Relaxed structures from a DFT study of NiO(EtCp) adsorbed on Ni(111)

They can include metastable forms and reference structures, such as a clean host or a free molecule. Learned potentials proposed many of the starting structures, and made any amorphous part.

A slab (C7H9Ni65O, net moment 40.2 μB), relaxed in rev-vdW-DF2 with the first 32 atoms held:
82
Lattice="9.8909 0 0 -4.9455 8.5658 0 0 0 25" pbc="T T F"
Ni 0 0 6
Ni 2.473 0 6
Ni 4.946 0 6
Ni 7.418 0 6
Ni -1.236 2.141 6
Ni 1.236 2.141 6
Ni 3.709 2.141 6
Ni 6.182 2.141 6
Ni -2.473 4.283 6
Ni 0 4.283 6
Ni 2.473 4.283 6
Ni 4.946 4.283 6
Ni -3.709 6.424 6
Ni -1.236 6.424 6
Ni 1.236 6.424 6
Ni 3.709 6.424 6
Ni 0 1.428 8.019
Ni 2.473 1.428 8.019
Ni 4.946 1.428 8.019
Ni 7.418 1.428 8.019
Ni -1.236 3.569 8.019
Ni 1.236 3.569 8.019
Ni 3.709 3.569 8.019
Ni 6.182 3.569 8.019
Ni -2.473 5.71 8.019
Ni 0 5.71 8.019
Ni 2.473 5.71 8.019
Ni 4.946 5.71 8.019
Ni -3.709 7.852 8.019
Ni -1.236 7.852 8.019
Ni 1.236 7.852 8.019
Ni 3.709 7.852 8.019
Ni 1.231 0.705 10.04
Ni 3.712 0.708 10.028
Ni 6.184 0.707 10.024
Ni 8.659 0.706 10.03
Ni 4.946 2.847 10.023
Ni 0.008 2.853 10.025
Ni 7.422 2.851 10.027
Ni -1.23 4.998 10.028
Ni 3.713 4.991 10.03
Ni 6.188 4.996 10.024
Ni -2.463 7.138 10.024
Ni 2.476 7.135 10.031
Ni 4.947 7.13 10.04
Ni 2.475 2.867 10.054
Ni 1.245 5.004 10.05
Ni 0.019 7.129 10.055
Ni 4.934 0.012 12.03
Ni 7.409 0.059 12.024
Ni -1.23 2.148 12.017
Ni 1.235 2.128 12.026
Ni 3.715 2.127 12.027
Ni 6.185 2.142 12.022
Ni 5 4.242 12.008
Ni -2.462 4.279 12.031
Ni -0.033 4.261 12.017
Ni -3.672 6.419 12.018
Ni -1.239 6.424 12.029
Ni 3.791 6.399 12.044
Ni -2.47 8.562 12.032
Ni 2.479 4.226 12.116
Ni 1.204 6.453 12.133
Ni 4.944 8.561 12.06
O 2.509 5.738 13.27
Ni 2.898 7.418 14.038
H 0.034 0.719 14.68
H 4.816 4.777 14.77
H 7.337 1.507 14.889
H -3.677 6.899 14.909
C 9.111 0.13 15.102
C 7.74 0.552 15.219
H 6.32 4.549 15.692
C 5.352 5.069 15.689
C 5.558 6.583 15.74
C 4.293 7.385 15.672
C 2.073 8.07 15.868
C 2.992 7.009 16.135
H 1.008 8.067 16.084
H 4.771 4.706 16.55
H 2.73 6.045 16.566
H -3.796 6.853 16.669

A slab (C7H9Ni65O, net moment 40.2 μB), relaxed in rev-vdW-DF2 with the first 32 atoms held:
82
Lattice="9.8909 0 0 -4.9455 8.5658 0 0 0 25" pbc="T T F"
Ni 0 0 6
Ni 2.473 0 6
Ni 4.946 0 6
Ni 7.418 0 6
Ni -1.236 2.141 6
Ni 1.236 2.141 6
Ni 3.709 2.141 6
Ni 6.182 2.141 6
Ni -2.473 4.283 6
Ni 0 4.283 6
Ni 2.473 4.283 6
Ni 4.946 4.283 6
Ni -3.709 6.424 6
Ni -1.236 6.424 6
Ni 1.236 6.424 6
Ni 3.709 6.424 6
Ni 0 1.428 8.019
Ni 2.473 1.428 8.019
Ni 4.946 1.428 8.019
Ni 7.418 1.428 8.019
Ni -1.236 3.569 8.019
Ni 1.236 3.569 8.019
Ni 3.709 3.569 8.019
Ni 6.182 3.569 8.019
Ni -2.473 5.71 8.019
Ni 0 5.71 8.019
Ni 2.473 5.71 8.019
Ni 4.946 5.71 8.019
Ni -3.709 7.852 8.019
Ni -1.236 7.852 8.019
Ni 1.236 7.852 8.019
Ni 3.709 7.852 8.019
Ni 1.241 0.715 10.027
Ni 3.716 0.718 10.044
Ni 6.184 0.717 10.045
Ni 8.659 0.713 10.025
Ni 0.004 2.854 10.024
Ni 4.949 2.851 10.036
Ni -1.235 4.99 10.028
Ni 1.245 4.989 10.031
Ni 3.712 4.99 10.026
Ni 6.187 4.99 10.022
Ni -2.463 7.134 10.024
Ni 2.473 7.134 10.024
Ni 4.95 7.134 10.026
Ni 2.487 2.846 10.05
Ni 7.411 2.843 10.05
Ni 0.005 7.15 10.052
Ni -1.212 2.136 12.023
Ni 1.222 2.139 12.025
Ni -2.457 4.29 12.027
Ni 0.005 4.279 12.029
Ni 2.469 4.288 12.038
Ni 4.954 4.342 12.019
Ni -3.7 6.427 12.016
Ni -1.235 6.408 12.025
Ni 1.247 6.407 12.025
Ni 3.712 6.429 12.017
Ni -2.511 8.536 12.012
Ni 2.523 8.535 12.013
Ni -4.939 8.561 12.031
Ni 3.657 2.149 12.108
Ni 6.242 2.151 12.115
Ni 0.006 8.498 12.108
O 4.952 1.417 13.273
Ni 4.93 3.114 14.063
H 5.506 5.836 14.686
H 8.143 2.101 14.759
H -1.937 4.636 14.759
H 2.982 4.924 15.063
C 5.234 4.875 15.119
C 3.896 4.403 15.342
C -1.478 2.71 15.639
H -0.393 2.888 15.598
C 6.159 3.898 15.629
C -2.24 4.033 15.635
C 3.989 3.126 15.968
C 5.376 2.818 16.139
H 3.155 2.479 16.226
H 5.767 1.888 16.544
H 8.202 2.117 16.542
H -1.951 4.631 16.521

A slab (C7H9Ni65O, net moment 40.4 μB), relaxed in rev-vdW-DF2 with the first 32 atoms held:
82
Lattice="9.8909 0 0 -4.9455 8.5658 0 0 0 25" pbc="T T F"
Ni 0 0 6
Ni 2.473 0 6
Ni 4.946 0 6
Ni 7.418 0 6
Ni -1.236 2.141 6
Ni 1.236 2.141 6
Ni 3.709 2.141 6
Ni 6.182 2.141 6
Ni -2.473 4.283 6
Ni 0 4.283 6
Ni 2.473 4.283 6
Ni 4.946 4.283 6
Ni -3.709 6.424 6
Ni -1.236 6.424 6
Ni 1.236 6.424 6
Ni 3.709 6.424 6
Ni 0 1.428 8.019
Ni 2.473 1.428 8.019
Ni 4.946 1.428 8.019
Ni 7.418 1.428 8.019
Ni -1.236 3.569 8.019
Ni 1.236 3.569 8.019
Ni 3.709 3.569 8.019
Ni 6.182 3.569 8.019
Ni -2.473 5.71 8.019
Ni 0 5.71 8.019
Ni 2.473 5.71 8.019
Ni 4.946 5.71 8.019
Ni -3.709 7.852 8.019
Ni -1.236 7.852 8.019
Ni 1.236 7.852 8.019
Ni 3.709 7.852 8.019
Ni 1.238 0.71 10.024
Ni 3.713 0.711 10.026
Ni 6.189 0.711 10.027
Ni 0.004 2.852 10.036
Ni 2.476 2.855 10.023
Ni 4.952 2.858 10.024
Ni 7.429 2.853 10.045
Ni -1.229 4.989 10.041
Ni 1.229 4.988 10.047
Ni 3.707 4.994 10.032
Ni -2.473 7.132 10.024
Ni 0.006 7.134 10.025
Ni 2.478 7.136 10.025
Ni 4.946 7.141 10.032
Ni 8.659 0.725 10.052
Ni 6.197 4.988 10.052
Ni 1.302 2.1 12.015
Ni 3.725 2.136 12.016
Ni 6.144 2.117 12.013
Ni 2.489 4.28 12.035
Ni 4.936 4.285 12.027
Ni 1.251 6.437 12.022
Ni 3.712 6.422 12.034
Ni 6.175 6.431 12.027
Ni -1.235 6.471 12.01
Ni 2.471 8.548 12.026
Ni -4.934 8.551 12.038
Ni -2.461 8.555 12.019
Ni 0.007 8.562 12.031
Ni 8.647 2.083 12.115
Ni 0.042 4.322 12.098
Ni 7.368 4.313 12.107
O -1.234 3.572 13.273
Ni 0.266 2.756 14.048
H 2.737 1.514 14.708
H 0.573 6.141 14.743
C 1.86 1.999 15.132
H 2.473 4.159 15.201
C 1.729 3.398 15.424
H 0.44 0.282 15.458
C 0.655 1.343 15.557
C 0.549 6.159 15.846
C 0.439 3.619 15.998
C -0.214 2.339 16.08
H -1.224 4.936 16.076
H 1.589 6.22 16.203
H 0.034 7.08 16.152
H -1.23 2.176 16.433
C -0.168 4.929 16.399
H -0.194 4.978 17.504

A slab (C7H9Ni65O, net moment 40.3 μB), relaxed in rev-vdW-DF2 with the first 32 atoms held:
82
Lattice="9.8909 0 0 -4.9455 8.5658 0 0 0 25" pbc="T T F"
Ni 0 0 6
Ni 2.473 0 6
Ni 4.946 0 6
Ni 7.418 0 6
Ni -1.236 2.141 6
Ni 1.236 2.141 6
Ni 3.709 2.141 6
Ni 6.182 2.141 6
Ni -2.473 4.283 6
Ni 0 4.283 6
Ni 2.473 4.283 6
Ni 4.946 4.283 6
Ni -3.709 6.424 6
Ni -1.236 6.424 6
Ni 1.236 6.424 6
Ni 3.709 6.424 6
Ni 0 1.428 8.019
Ni 2.473 1.428 8.019
Ni 4.946 1.428 8.019
Ni 7.418 1.428 8.019
Ni -1.236 3.569 8.019
Ni 1.236 3.569 8.019
Ni 3.709 3.569 8.019
Ni 6.182 3.569 8.019
Ni -2.473 5.71 8.019
Ni 0 5.71 8.019
Ni 2.473 5.71 8.019
Ni 4.946 5.71 8.019
Ni -3.709 7.852 8.019
Ni -1.236 7.852 8.019
Ni 1.236 7.852 8.019
Ni 3.709 7.852 8.019
Ni 3.709 0.706 10.023
Ni 6.185 0.71 10.027
Ni 8.662 0.712 10.025
Ni 0.009 2.863 10.05
Ni 2.476 2.85 10.031
Ni 4.951 2.854 10.024
Ni 7.424 2.857 10.028
Ni 1.24 4.994 10.031
Ni 3.71 4.988 10.041
Ni 6.191 4.997 10.024
Ni -2.469 7.132 10.028
Ni 0.002 7.132 10.024
Ni 2.477 7.131 10.029
Ni 4.94 7.129 10.04
Ni 1.239 0.726 10.054
Ni -1.218 4.988 10.055
Ni 4.948 0.001 12.022
Ni 7.425 0.006 12.017
Ni 3.764 2.102 12.009
Ni 6.192 2.138 12.031
Ni 8.621 2.119 12.016
Ni 2.554 4.259 12.05
Ni 4.981 4.278 12.019
Ni 7.415 4.283 12.029
Ni -3.707 6.421 12.032
Ni -1.248 6.436 12.03
Ni 1.228 6.484 12.023
Ni -2.467 8.551 12.027
Ni 4.944 8.552 12.026
Ni 1.243 2.083 12.115
Ni -0.034 4.311 12.133
Ni 3.709 6.42 12.058
O 1.27 3.592 13.27
Ni 1.633 5.274 14.041
H 3.717 7.13 14.699
H 3.529 2.629 14.794
H 1.133 7.937 14.872
H 4.935 4.741 14.96
C 2.894 6.549 15.115
C 1.525 6.981 15.212
H 5.012 2.39 15.748
C 4.047 2.917 15.724
C 3.004 5.24 15.692
C 4.263 4.43 15.779
C 0.788 5.941 15.857
C 1.695 4.875 16.14
H -0.281 5.946 16.058
H 3.446 2.557 16.572
H 1.42 3.916 16.573
H 4.787 4.695 16.717

A slab (C7H9Ni65O, net moment 38.9 μB), relaxed in rev-vdW-DF2 with the first 32 atoms held:
82
Lattice="9.8909 0 0 -4.9455 8.5658 0 0 0 25" pbc="T T F"
Ni 0 0 6
Ni 2.473 0 6
Ni 4.946 0 6
Ni 7.418 0 6
Ni -1.236 2.141 6
Ni 1.236 2.141 6
Ni 3.709 2.141 6
Ni 6.182 2.141 6
Ni -2.473 4.283 6
Ni 0 4.283 6
Ni 2.473 4.283 6
Ni 4.946 4.283 6
Ni -3.709 6.424 6
Ni -1.236 6.424 6
Ni 1.236 6.424 6
Ni 3.709 6.424 6
Ni 0 1.428 8.019
Ni 2.473 1.428 8.019
Ni 4.946 1.428 8.019
Ni 7.418 1.428 8.019
Ni -1.236 3.569 8.019
Ni 1.236 3.569 8.019
Ni 3.709 3.569 8.019
Ni 6.182 3.569 8.019
Ni -2.473 5.71 8.019
Ni 0 5.71 8.019
Ni 2.473 5.71 8.019
Ni 4.946 5.71 8.019
Ni -3.709 7.852 8.019
Ni -1.236 7.852 8.019
Ni 1.236 7.852 8.019
Ni 3.709 7.852 8.019
Ni 3.718 0.708 10.01
Ni 6.191 0.708 10.026
Ni 8.677 0.698 10.046
Ni 0.013 2.843 10.03
Ni 2.463 2.839 10.039
Ni 4.953 2.85 10.012
Ni 7.428 2.867 10.043
Ni -1.235 4.995 10.042
Ni 1.242 4.993 10.018
Ni 3.716 4.998 10.02
Ni 6.188 4.999 10.025
Ni -2.468 7.139 10.034
Ni 2.478 7.136 10.019
Ni 1.228 0.705 10.056
Ni -0.009 7.125 10.052
Ni 4.958 7.152 10.076
Ni 4.973 0.004 12.031
Ni 2.519 0.063 11.996
Ni 3.744 2.149 11.996
Ni 6.188 2.126 12.021
Ni 8.642 2.137 11.988
Ni 4.912 4.245 11.996
Ni 0.048 4.262 11.998
Ni 2.478 4.278 12.011
Ni 1.256 6.416 12.019
Ni 3.691 6.418 12.017
Ni 6.137 6.392 12.047
Ni 2.474 8.554 12.018
Ni 1.244 2.121 12.129
Ni 7.42 4.225 12.117
Ni -1.18 6.435 12.126
Ni 4.947 8.545 12.27
O -2.458 5.702 13.299
C 1.137 1.347 14.009
Ni -2.604 7.37 14.031
H 0.9 2.433 14.112
C 0.086 0.367 14.311
H 8.929 0.672 14.436
H 3.364 6.386 14.513
C 2.349 0.851 14.689
H 3.285 1.408 14.718
H 4.754 5.287 14.678
C 4.05 5.92 15.241
C -4.294 7.963 15.256
C -2.972 8.397 15.614
H 3.448 5.271 15.894
C 4.797 6.977 16.054
H -2.383 8.026 16.456
H 4.062 7.554 16.648
H 5.465 6.485 16.779
